Relaxed structures: Pm-3m SrHg(100) on Fd-3m C(100)

2 cells of SrHg(100) on 5 of C(100), with [01-1] along [01-3]; the film is strained by +0.8% and +0.8% in the plane and −0.5% along its normal. The learned potential PET-MAD placed the film on the substrate, for up to three pairs of terminations. DFT then relaxed up to 6 Å on each side of the interface, with the rest of the substrate held and the rest of the film rigid, and the same atoms of each slab alone.

The slab of Fd-3m C(100) alone (80 C and 10 H atoms), relaxed in r2SCAN+rVV10:
90
Lattice="2.5165 5.0329 0 -5.0329 2.5165 0 0 0 28" pbc="T T F"
H -0.246 1.26 6.86
H -2.762 3.776 6.86
H -0.246 3.776 6.86
H -2.762 6.292 6.86
H -0.246 6.293 6.86
H -1.362 1.256 7.625
H -3.878 3.772 7.625
H -1.362 3.772 7.625
H 1.154 3.772 7.625
H -1.362 6.288 7.625
C -2.368 1.259 7.877
C 0.148 1.259 7.877
C -2.368 3.776 7.877
C 0.148 3.776 7.877
C -2.368 6.292 7.877
C -2.522 2.517 8.712
C -0.005 2.517 8.712
C -2.522 5.034 8.712
C -0.005 5.033 8.712
C 2.511 5.034 8.712
C -3.776 2.517 9.611
C -1.26 2.517 9.611
C 1.256 2.517 9.611
C -1.26 5.033 9.611
C 1.256 5.033 9.611
C -1.258 1.258 10.495
C -3.774 3.774 10.495
C -1.258 3.775 10.495
C 1.259 3.775 10.495
C -1.258 6.291 10.495
C -2.517 1.258 11.383
C 0 1.258 11.383
C -2.517 3.774 11.383
C 0 3.774 11.383
C -2.517 6.291 11.383
C 0 0 12.268
C -2.517 2.517 12.268
C 0 2.517 12.268
C -2.517 5.033 12.268
C 0 5.033 12.268
C -3.775 2.517 13.158
C -1.258 2.517 13.158
C 1.258 2.517 13.158
C -1.258 5.033 13.158
C 1.258 5.033 13.158
C -1.258 1.258 14.048
C -3.775 3.775 14.048
C -1.258 3.775 14.048
C 1.258 3.775 14.048
C -1.258 6.291 14.048
C -2.516 1.258 14.938
C 0 1.258 14.938
C -2.517 3.775 14.938
C 0 3.775 14.938
C -2.517 6.291 14.938
C 0 0 15.827
C -2.517 2.517 15.827
C 0 2.517 15.827
C -2.517 5.033 15.827
C 0 5.033 15.827
C -3.775 2.517 16.717
C -1.258 2.517 16.717
C 1.258 2.517 16.717
C -1.258 5.033 16.717
C 1.258 5.033 16.717
C -1.248 1.247 17.615
C -3.779 3.786 17.614
C -1.254 3.772 17.593
C 1.256 3.775 17.61
C -1.263 6.294 17.595
C -0.003 3.737 18.506
C -2.51 3.802 18.457
C -2.516 6.331 18.499
C -0.003 6.266 18.458
C 0.005 1.254 18.562
C -2.52 2.517 19.266
C -0.026 4.947 19.36
C -2.5 5.122 19.352
C -5.015 2.529 19.48
C -0.019 2.501 19.471
C -3.679 2.526 20.309
C -1.357 2.505 20.3
C -1.264 5.032 20.3
C -3.705 5.083 20.346
C 1.221 4.981 20.363
C -1.84 1.235 20.973
C -3.191 3.797 20.984
C -1.813 3.784 20.976
C -0.705 6.278 20.986
C 1.104 3.76 21.173

The strained slab of Pm-3m SrHg(100) alone (6 Hg and 6 Sr atoms), relaxed in r2SCAN+rVV10:
12
Lattice="2.5165 5.0329 0 -5.0329 2.5165 0 0 0 23.04" pbc="T T F"
Sr -3.331 4.246 6.721
Sr 0.443 5.505 6.721
Hg -0.815 2.989 8.545
Hg -2.073 6.763 8.545
Sr -3.331 4.246 10.526
Sr 0.443 5.505 10.526
Hg -0.815 2.989 12.529
Hg -2.074 6.763 12.529
Sr -3.333 4.241 14.468
Sr 0.441 5.499 14.468
Hg -0.82 2.979 16.315
Hg -2.078 6.754 16.315

The strained slab of Pm-3m SrHg(100) alone (6 Hg and 6 Sr atoms), relaxed in r2SCAN+rVV10:
12
Lattice="2.5165 5.0329 0 -5.0329 2.5165 0 0 0 23.04" pbc="T T F"
Hg 0.624 1.89 6.671
Hg -0.635 5.665 6.671
Sr -1.891 3.15 8.517
Sr 1.884 4.409 8.517
Hg 0.626 1.893 10.475
Hg -0.632 5.668 10.475
Sr -1.889 3.151 12.458
Sr 1.885 4.409 12.458
Hg 0.624 1.895 14.472
Hg -0.634 5.669 14.472
Sr -1.892 3.15 16.317
Sr 1.883 4.408 16.317
